Relaxed point defects in Al2GeI8 (C2/m)

Each is one defect in a periodic cell, named by the atoms that it adds and removes. Nearby atoms may have rearranged, and its site needn't be the most stable one. Unless it was free, the lattice is the bulk crystal's, which may come from another functional.

Te in place of one I atom (Al10Ge5I39Te, charge -1), relaxed in r2SCAN+rVV10:
55
Lattice="-7.5904 4.3528 6.9391 -7.3404 -13.0584 0.0503 6.8406 4.3528 13.7274" pbc="T T T"
I -1.335 -2.039 1.74
I -8.694 -11.034 1.818
I -5.035 -8.683 1.814
I -4.835 -4.352 1.787
Al -2.696 -0.016 2.608
Al -4.926 -4.371 4.335
I -2.821 -0.075 5.137
I -9.909 -8.739 5.162
I -6.264 -6.397 5.215
I -2.568 -4.38 5.167
I -6.257 -2.34 5.21
Te -6.321 -10.958 5.264
Ge -0.14 0.194 6.645
Ge -7.591 -4.367 6.954
Ge -7.526 4.362 7.04
I -1.598 -6.666 8.647
I 2.309 0.011 8.634
I -1.597 2.004 8.58
I -5.083 4.359 8.627
I -5.29 -8.683 8.699
I -8.958 -6.389 8.66
I -5.101 -4.365 8.676
I -8.922 -2.328 8.703
I -1.631 -2.161 8.714
I -5.252 -0.022 8.708
Al -2.844 -0.079 9.447
Al -2.932 -8.703 9.519
Al -10.261 -4.356 9.567
Al -5.198 -4.355 11.234
Al 2.208 -0.02 11.154
Al -5.216 4.508 11.254
I -2.765 4.373 11.909
I -2.971 0.021 12.041
I 0.86 2.013 12.029
I -6.405 2.339 12.044
I -3.007 -8.732 12.057
I -6.549 -6.379 12.085
I -10.366 -4.364 12.121
I -2.854 -4.408 12.092
I -6.491 -2.305 12.115
I 0.861 -2.041 12.056
Ge -0.523 0.003 13.704
Ge -7.867 -4.346 13.84
I -1.847 -2.031 15.506
I -1.834 2.044 15.495
I 1.798 4.352 15.456
I -1.858 6.679 15.497
I -5.358 -4.343 15.553
I -5.523 0.023 15.593
Al -3.15 0.013 16.376
Al -5.443 -4.351 18.118
I -3.24 -0.011 18.941
I 0.58 6.673 18.937
I -6.744 -2.308 18.996
I -3.034 4.329 18.973

Te in place of one I atom (Al10Ge5I39Te, charge +1), loosely relaxed in r2SCAN+rVV10:
55
Lattice="-7.5904 4.3528 6.9391 -7.3404 -13.0584 0.0503 6.8406 4.3528 13.7274" pbc="T T T"
I -1.385 -2 1.729
I -4.863 -4.38 1.763
Al -2.677 0.049 2.616
Al -4.923 -4.352 4.321
I -6.219 -6.437 5.141
I -2.557 -4.347 5.115
I -9.959 -8.74 5.179
I -6.291 -2.352 5.223
I -2.767 0.076 5.174
I -6.295 -10.99 5.274
Ge -7.608 -4.464 6.853
Ge -0.279 0.125 6.945
I -5.165 -8.706 8.629
I -1.562 -6.69 8.556
I -5.126 -4.274 8.611
I -9.354 -2.671 8.609
I -2.042 -1.663 8.65
I 2.235 -0.009 8.646
Te -5.006 4.37 8.631
I -8.54 -6.689 8.674
I -12.39 -5.633 8.725
I -5.077 1.309 8.711
I -1.229 2.37 8.725
Al -2.826 -8.728 9.49
Al -10.047 -4.896 9.643
Al -2.751 0.568 9.657
Al -5.168 -4.35 11.175
Al 2.141 -0.019 11.207
Al -5.216 4.38 11.292
I -2.79 -4.305 11.94
I -3.001 -8.74 12.036
I -6.537 -2.334 12.022
I 0.727 -2.018 12.026
I -6.406 -6.413 12.103
I -10.362 -4.537 12.117
I -3.104 0.225 12.135
I 0.908 2.05 12.132
I -2.845 4.369 12.105
I -6.611 2.408 12.205
Ge -0.515 -8.698 13.735
Ge -7.778 -4.403 13.847
Ge -0.52 0.043 13.823
I -1.891 -2.049 15.435
I -1.864 -6.639 15.468
I -5.31 -4.361 15.487
I 1.798 4.356 15.546
I -1.78 6.629 15.51
I -5.584 0.004 15.575
I -1.867 2.018 15.594
Al -3.215 -0.042 16.371
Al -5.465 -4.371 18.043
I -6.844 -2.349 18.846
I 0.501 6.678 18.828
I -3.292 -0.149 18.93
I -3.085 4.246 18.96

Te in place of one I atom (Al10Ge5I39Te, charge +3), relaxed in r2SCAN+rVV10:
55
Lattice="-7.5904 4.3528 6.9391 -7.3404 -13.0584 0.0503 6.8406 4.3528 13.7274" pbc="T T T"
I -4.931 -8.734 1.84
I -4.676 -4.334 1.774
I -8.685 -10.977 2.015
I -1.241 -1.997 2.079
Al -2.855 0.085 2.647
Al -4.864 -4.411 4.349
Te -0.129 1.235 4.931
I -6.271 -2.395 5.145
I -6.169 -6.465 5.166
I -2.506 -4.348 5.173
I -3.038 -0.101 5.189
I -4.924 -10.894 5.297
I -9.865 -8.686 5.37
Ge -7.502 -4.43 6.897
Ge 0.045 -0.251 7.329
I -4.951 -4.315 8.54
I -8.83 -2.314 8.546
I -1.415 -6.686 8.6
I 2.392 -0.06 8.606
I -1.379 1.89 8.625
I -5.175 -8.674 8.74
I -8.848 -6.421 8.747
I -1.439 -2.054 8.673
I -5.189 -0.083 8.677
I -5.054 4.121 8.883
Al -2.771 -8.712 9.398
Al -10.119 -4.325 9.498
Al -2.893 0.024 9.616
Al -6.854 3.407 10.47
Al -5.024 -4.289 11.087
Al 2.214 0 11.32
I -2.591 -4.186 11.774
I -2.855 -8.686 12.015
I -6.245 -6.338 12.048
I 0.947 2.073 12.029
I -10.089 -4.122 12.075
I -6.335 -2.291 12.055
I 0.964 -2.06 12.104
I -2.876 0.053 12.118
I -6.39 1.888 12.464
Ge -7.627 -4.32 13.748
Ge -0.325 0.006 13.932
I 1.775 4.329 15.312
I -1.776 6.643 15.366
I -5.147 -4.33 15.525
I -1.712 -2.019 15.511
I -1.804 2.031 15.503
I -5.477 -0.065 15.671
Al -3.079 -0.026 16.425
Al -5.279 -4.33 18.053
I -2.942 4.373 18.748
I 0.594 6.723 18.813
I -6.668 -2.318 18.978
I -3.185 -0.048 18.973
Ge -7.975 -4.321 20.4

Te in place of one I atom (Al10Ge5I39Te, atomic moments summing to 0.6 μB), relaxed in r2SCAN+rVV10:
55
Lattice="-7.5904 4.3528 6.9391 -7.3404 -13.0584 0.0503 6.8406 4.3528 13.7274" pbc="T T T"
I -1.3 -2.057 1.719
I -5.029 -8.695 1.785
I -4.833 -4.327 1.757
I -8.459 -11.046 2.089
Al -2.579 -0.043 2.692
Al -4.929 -4.361 4.312
Te -6.413 -10.986 5.124
I -2.563 -4.376 5.125
I -9.923 -8.707 5.202
I -6.258 -6.389 5.199
I -6.247 -2.326 5.199
I -2.785 -0.089 5.236
Ge -0.224 0.06 6.789
Ge -7.589 -4.357 6.943
Ge -7.505 4.336 6.948
I -5.266 -8.768 8.634
I -1.604 -6.682 8.616
I 2.293 0.01 8.564
I -1.586 2.001 8.618
I -5.043 4.288 8.584
I -8.945 -6.394 8.664
I -5.085 -4.376 8.666
I -8.939 -2.323 8.674
I -1.608 -2.12 8.691
I -5.26 -0.024 8.705
Al -2.91 -8.726 9.499
Al -10.256 -4.359 9.549
Al -2.876 -0.066 9.495
Al 2.175 0.017 11.119
Al -5.186 -4.373 11.223
Al -5.282 4.368 11.155
I 0.865 -2.021 12.016
I 0.851 2.046 12.015
I -6.531 2.288 12.035
I -2.93 4.429 12.028
I -3.007 -8.701 12.051
I -6.54 -6.404 12.07
I -10.383 -4.365 12.109
I -2.838 -4.405 12.087
I -6.504 -2.329 12.087
I -3.003 0.02 12.064
Ge -0.502 0.006 13.727
Ge -7.859 -4.357 13.813
I -5.315 -4.339 15.527
I -1.822 -2.023 15.501
I -1.814 2.046 15.495
I 1.948 4.461 15.501
I -1.816 6.659 15.509
I -5.504 0.02 15.582
Al -3.135 0.014 16.379
Al -5.433 -4.331 18.076
I -3.235 0.002 18.94
I -3.049 4.359 18.883
I 0.578 6.689 18.929
I -6.739 -2.299 18.967

Te in place of one I atom (Al10Ge5I39Te, charge +2, atomic moments summing to 0.7 μB), loosely relaxed in r2SCAN+rVV10:
55
Lattice="-7.5904 4.3528 6.9391 -7.3404 -13.0584 0.0503 6.8406 4.3528 13.7274" pbc="T T T"
I -1.369 -1.972 1.692
I -4.877 -4.372 1.753
Al -2.691 0.058 2.619
Al -4.939 -4.354 4.322
I -2.554 -4.32 5.07
I -9.951 -8.734 5.163
I -6.204 -6.449 5.158
I -6.31 -2.361 5.224
I -2.769 0.091 5.166
I -6.315 -10.978 5.302
Ge -7.608 -4.472 6.861
Ge -0.298 0.116 6.984
I -1.545 -6.695 8.547
I -5.12 -4.294 8.608
I -9.377 -2.691 8.615
I -2.084 -1.661 8.641
I 2.224 -0.031 8.648
Te -5.044 4.354 8.633
I -8.542 -6.711 8.681
I -12.408 -5.646 8.732
I -5.124 1.291 8.737
I -1.255 2.372 8.712
I -5.142 -8.73 8.763
Al -2.765 -8.738 9.505
Al -10.043 -4.916 9.653
Al -2.768 0.568 9.664
Al -5.158 -4.354 11.17
Al 2.148 -0.01 11.212
Al -5.297 4.371 11.323
I -2.778 -4.288 11.941
I -6.549 -2.353 12.021
I 0.722 -1.997 12.049
I -2.879 4.365 11.997
I -2.922 -8.721 12.092
I -6.37 -6.43 12.117
I -10.365 -4.557 12.13
I -3.1 0.236 12.142
I 0.929 2.078 12.126
I -6.642 2.38 12.228
Ge -7.775 -4.415 13.823
Ge -0.507 0.067 13.832
I -1.839 -6.663 15.414
I -1.855 -2.023 15.427
I -5.295 -4.36 15.478
I -1.774 6.604 15.518
I -5.589 -0.02 15.61
I -1.877 2.035 15.593
I 1.783 4.366 15.564
Al -3.209 -0.038 16.381
Al -5.449 -4.369 18.024
I -6.871 -2.373 18.87
I -3.295 -0.158 18.935
I -3.067 4.248 18.941
I 0.498 6.694 18.861
Ge -8.078 -4.351 20.678

Be in place of one Al atom (Al9BeGe5I40, charge -1), relaxed in r2SCAN+rVV10:
55
Lattice="-7.5904 4.3528 6.9391 -7.3404 -13.0584 0.0503 6.8406 4.3528 13.7274" pbc="T T T"
I -8.68 -11.018 1.814
I -5.035 -8.681 1.801
I -4.845 -4.342 1.769
I -1.336 -2.039 1.763
Al -2.66 -0.001 2.62
Al -4.928 -4.357 4.321
I -2.564 -4.36 5.133
I -6.212 -11.114 5.168
I -9.885 -8.707 5.166
I -6.251 -6.391 5.204
I -6.248 -2.326 5.207
I -2.755 -0.013 5.168
I -6.231 2.323 5.227
Ge -0.146 0.008 6.732
Ge -7.591 -4.372 6.957
Ge -7.411 4.355 7.14
I -5.291 -8.701 8.643
I -1.604 -6.677 8.616
I -1.595 -2.048 8.633
I 2.304 0.008 8.598
I -1.601 2.062 8.615
I -8.951 -6.395 8.661
I -5.091 -4.349 8.664
I -8.929 -2.334 8.686
I -5.264 -0.001 8.715
I -5.126 4.368 8.762
Al -2.942 -8.71 9.509
Al -2.865 0.015 9.465
Al -10.263 -4.367 9.56
Al 2.17 0.004 11.136
Al -5.193 -4.362 11.226
Be -5.198 4.36 11.241
I -2.959 4.369 11.915
I -2.993 -8.721 12.03
I -2.829 -4.376 12.04
I 0.845 -2.032 12.028
I -2.998 0 12.048
I 0.834 2.031 12.021
I -6.533 -6.392 12.076
I -10.365 -4.358 12.111
I -6.491 -2.316 12.104
I -6.447 2.416 12.057
Ge -0.533 0.011 13.712
Ge -7.865 -4.36 13.834
I -1.846 -2.028 15.508
I -1.84 2.041 15.491
I 1.818 4.361 15.514
I -1.862 6.673 15.48
I -5.359 -4.345 15.558
I -5.524 0.017 15.589
Al -3.154 0.012 16.383
Al -5.427 -4.351 18.128
I -3.24 -0.001 18.945
I -3.064 4.342 18.932
I -6.722 -2.315 19.015

Be in place of one Al atom (Al9BeGe5I40, charge +1, atomic moments summing to 1.4 μB), relaxed in r2SCAN+rVV10:
55
Lattice="-7.5904 4.3528 6.9391 -7.3404 -13.0584 0.0503 6.8406 4.3528 13.7274" pbc="T T T"
I -1.309 -2.02 1.713
I -8.645 -11.031 1.753
I -4.841 -4.342 1.757
I -5.058 -8.738 1.875
Al -2.624 0.009 2.63
Al -4.93 -4.354 4.319
I -2.543 -4.332 5.085
I -6.246 -11.124 5.23
I -9.869 -8.731 5.156
I -6.239 -6.391 5.217
I -6.241 -2.318 5.213
I -2.695 0.01 5.204
I -6.236 2.332 5.28
Ge -0.178 0.02 6.802
Ge -7.583 -4.358 6.95
Ge -7.444 4.351 7.063
I -1.571 -6.685 8.618
I -5.085 -4.325 8.649
I -1.556 -1.974 8.569
I 2.225 -0.005 8.565
I -1.538 2.031 8.556
I -8.924 -6.396 8.655
I -8.959 -2.334 8.672
I -5.279 0.045 8.729
I -5.257 -8.708 8.774
I -5.195 4.349 8.756
Al -2.869 -8.717 9.532
Al -2.897 0.034 9.498
Al -10.257 -4.379 9.566
Al 2.131 0.004 11.148
Al -5.18 -4.353 11.212
Be -5.367 4.339 11.214
I -3.04 4.319 11.594
I -2.794 -4.332 11.98
I 0.824 -2.03 12.041
I 0.858 2.06 12.035
I -2.907 -8.709 12.1
I -6.473 -6.405 12.101
I -10.357 -4.396 12.126
I -6.512 -2.333 12.108
I -3.007 0.022 12.053
I -6.535 2.424 12.137
Ge -7.852 -4.372 13.816
Ge -0.504 0.019 13.767
I -1.829 -2.009 15.5
I -1.869 2.064 15.477
I -1.85 6.639 15.504
I -5.336 -4.361 15.555
I -5.542 -0.008 15.621
I 1.83 4.368 15.629
Al -3.158 0.014 16.391
Al -5.405 -4.363 18.107
I -3.072 4.346 18.837
I -3.24 -0.003 18.95
I -6.74 -2.351 19.048

Be in place of one Al atom (Al9BeGe5I40, atomic moments summing to 0.7 μB), relaxed in r2SCAN+rVV10:
55
Lattice="-7.5904 4.3528 6.9391 -7.3404 -13.0584 0.0503 6.8406 4.3528 13.7274" pbc="T T T"
I -1.333 -2.027 1.729
I -8.666 -11.019 1.777
I -5.052 -8.714 1.841
I -4.844 -4.339 1.766
Al -2.648 0.01 2.619
Al -4.927 -4.349 4.324
I -2.55 -4.345 5.106
I -6.212 -11.109 5.199
I -9.866 -8.749 5.161
I -6.242 -6.388 5.208
I -6.243 -2.313 5.21
I -2.738 -0.005 5.174
I -6.249 2.321 5.24
Ge -0.186 0.038 6.791
Ge -7.587 -4.358 6.946
Ge -7.445 4.352 7.078
I -1.572 -6.692 8.623
I -8.945 -6.402 8.638
I -1.598 -2.002 8.603
I 2.262 0.004 8.585
I -1.566 2.072 8.64
I -5.263 -8.707 8.709
I -5.083 -4.331 8.655
I -8.951 -2.339 8.685
I -5.276 0.045 8.73
I -5.176 4.349 8.758
Al -2.893 -8.723 9.519
Al -2.889 0.033 9.498
Al -10.263 -4.382 9.558
Al 2.16 0.007 11.146
Al -5.173 -4.353 11.216
Be -5.327 4.349 11.215
I -3.01 4.299 11.685
I -2.804 -4.353 12.018
I 0.835 -2.021 12.036
I 0.858 2.05 12.035
I -2.944 -8.714 12.068
I -6.483 -6.4 12.084
I -10.341 -4.402 12.118
I -6.499 -2.33 12.111
I -3.007 0.009 12.063
I -6.516 2.435 12.111
Ge -7.842 -4.372 13.823
Ge -0.511 0.018 13.752
I -1.839 -2.013 15.504
I -1.851 2.057 15.491
I -1.846 6.642 15.493
I -5.335 -4.356 15.56
I -5.535 0.011 15.596
I 1.818 4.368 15.566
Al -3.162 0.018 16.384
Al -5.406 -4.372 18.119
I -3.246 -0.004 18.944
I -3.06 4.345 18.895
I -6.707 -2.34 19.035
